Relaxed crystal structures

NaSO3F·H2O (Cc), relaxed in r2SCAN+rVV10:
{"group": "Cc", "cell": {"a": 7.761, "b": 7.763, "c": 8.131, "beta": 121.09}, "sites": [["Na", "4a", 0, 0.4819, 0], ["S", "4a", 0.9834, 0.143, 0.2539], ["F", "4a", 0.1615, 0.041, 0.4348], ["O", "4a", 0.85, 0.0058, 0.1388], ["O", "4a", 0.0899, 0.2296, 0.1765], ["O", "4a", 0.9046, 0.254, 0.3429], ["O", "4a", 0.0174, 0.6529, 0.2536], ["H", "4a", 0.1537, 0.6948, 0.303], ["H", "4a", 0.9341, 0.7552, 0.2058]]}

Na2H2S3O10F2 (C2), relaxed in r2SCAN+rVV10:
{"group": "C2", "cell": {"a": 15.892, "b": 5.252, "c": 6.711, "beta": 103.28}, "sites": [["Na", "4c", 0.2162, 0.5, 0.2268], ["S", "4c", 0.1646, 0.4565, 0.7051], ["S", "2a", 0, 0.7425, 0], ["O", "4c", 0.2024, 0.3303, 0.8962], ["O", "4c", 0.1968, 0.3589, 0.536], ["O", "4c", 0.1596, 0.7327, 0.7165], ["F", "4c", 0.067, 0.3761, 0.6574], ["O", "4c", 0.0743, 0.6002, 0.1031], ["O", "4c", 0.0275, 0.9349, 0.852], ["H", "4c", 0.0773, 0.8658, 0.8021]]}

NaHPO3F (Cc), relaxed in r2SCAN+rVV10:
{"group": "Cc", "cell": {"a": 5.55, "b": 8.948, "c": 7.087, "beta": 92.06}, "sites": [["Na", "4a", 0, 0.0025, 0], ["P", "4a", 0.0491, 0.3446, 0.2498], ["O", "4a", 0.9785, 0.2498, 0.0829], ["O", "4a", 0.0625, 0.2501, 0.4359], ["O", "4a", 0.2556, 0.4489, 0.2388], ["F", "4a", 0.8136, 0.4441, 0.2826], ["H", "4a", 0.2303, 0.2553, 0.5031]]}

Na2H2S3O10F2 (P1), relaxed in r2SCAN+rVV10:
{"group": "P1", "cell": {"a": 5.191, "b": 6.852, "c": 7.63, "alpha": 70.78, "beta": 76.8, "gamma": 80.35}, "sites": [["Na", "1a", 0, 0, 0], ["Na", "1a", 0.4842, 0.4942, 0.1883], ["H", "1a", 0.7407, 0.5203, 0.6964], ["H", "1a", 0.9512, 0.1769, 0.3314], ["S", "1a", 0.0608, 0.5427, 0.8937], ["S", "1a", 0.4601, 0.9758, 0.2547], ["S", "1a", 0.9391, 0.3093, 0.5443], ["O", "1a", 0.1359, 0.6451, 0.0104], ["O", "1a", 0.1711, 0.3308, 0.919], ["O", "1a", 0.1722, 0.9931, 0.2733], ["O", "1a", 0.2056, 0.3667, 0.4756], ["O", "1a", 0.5854, 0.1641, 0.1516], ["O", "1a", 0.5965, 0.7984, 0.1985], ["O", "1a", 0.7393, 0.4939, 0.5747], ["O", "1a", 0.7783, 0.5797, 0.8837], ["O", "1a", 0.8305, 0.2869, 0.3779], ["O", "1a", 0.9009, 0.1273, 0.7046], ["F", "1a", 0.1935, 0.6634, 0.6879], ["F", "1a", 0.5025, 0.932, 0.4615]]}

NaSO3F·H2O (P21), relaxed in r2SCAN+rVV10:
{"group": "P2_1", "cell": {"a": 6.62, "b": 5.001, "c": 6.742, "beta": 108.12}, "sites": [["Na", "2a", 0.7766, 0.5, 0.0996], ["S", "2a", 0.3139, 0.4337, 0.218], ["O", "2a", 0.1136, 0.2901, 0.1525], ["O", "2a", 0.4795, 0.3065, 0.1536], ["O", "2a", 0.2971, 0.7194, 0.1881], ["F", "2a", 0.3887, 0.4024, 0.463], ["O", "2a", 0.9791, 0.7872, 0.3777], ["H", "2a", 0.0928, 0.8359, 0.3216], ["H", "2a", 0.9518, 0.9496, 0.4443]]}

Na2H2S3O10F2 (P21212), relaxed in r2SCAN+rVV10:
{"group": "P2_12_12", "cell": {"a": 15.139, "b": 4.968, "c": 6.734}, "sites": [["Na", "4c", 0.2131, 0.7276, 0.2014], ["S", "4c", 0.1643, 0.7383, 0.7046], ["S", "2a", 0, 0, 0.2835], ["O", "4c", 0.1777, 0.5986, 0.5203], ["O", "4c", 0.2292, 0.6749, 0.857], ["O", "4c", 0.147, 0.0255, 0.6893], ["F", "4c", 0.0764, 0.6183, 0.7882], ["O", "4c", 0.0722, 0.888, 0.1743], ["O", "4c", 0.0321, 0.2264, 0.4249], ["H", "4c", 0.0782, 0.1595, 0.5184]]}

NaBe(SO4)(OH) (P21/c), relaxed in r2SCAN+rVV10:
{"group": "P2_1/c", "cell": {"a": 8.391, "b": 9.206, "c": 5.276, "beta": 102.57}, "sites": [["Na", "4e", 0.1473, 0.8909, 0.3699], ["Be", "4e", 0.4716, 0.1643, 0.2272], ["S", "4e", 0.2393, -0.0115, 0.8909], ["O", "4e", 0.1281, 0.0818, 0.7131], ["O", "4e", 0.1633, 0.8521, 0.9434], ["O", "4e", 0.3045, 0.0609, 0.1457], ["O", "4e", 0.3791, 0.9569, 0.7609], ["O", "4e", 0.4785, 0.2077, 0.5276], ["H", "4e", 0.4388, 0.1217, 0.6022]]}

Na2H2S3O10F2 (P21212), relaxed in r2SCAN+rVV10:
{"group": "P2_12_12", "cell": {"a": 18.828, "b": 5.322, "c": 4.803}, "sites": [["Na", "4c", 0.1807, 0.9243, -0.0338], ["S", "4c", 0.1791, 0.4897, 0.5071], ["S", "2a", 0, 0, 0.2265], ["O", "4c", 0.2447, 0.4826, 0.6607], ["O", "4c", 0.1862, 0.4779, 0.2083], ["O", "4c", 0.1294, 0.6775, 0.6087], ["F", "4c", 0.1419, 0.2328, 0.59], ["O", "4c", 0.0654, 1.0121, 1.0757], ["O", "4c", -0.0005, 0.2315, 0.4218], ["H", "4c", -0.0493, 0.2678, 0.4929]]}

Na2H2S3O10F2 (P2/c), relaxed in r2SCAN+rVV10:
{"group": "P2/n", "cell": {"a": 5.32, "b": 4.763, "c": 18.952, "beta": 91.51}, "sites": [["Na", "4g", 0.7256, 0.9642, 0.9299], ["S", "4g", 0.2609, 0.507, 0.9296], ["S", "2e", 0.75, 0.2341, 0.75], ["O", "4g", 0.2562, 0.6573, 0.9954], ["O", "4g", 0.2425, 0.2059, 0.9352], ["O", "4g", 0.4486, 0.6099, 0.8816], ["F", "4g", 0.0034, 0.5977, 0.8913], ["O", "4g", 0.7729, 0.082, 0.8149], ["O", "4g", 0.9812, 0.4311, 0.7482], ["H", "4g", 0.0102, 0.5006, 0.6993]]}
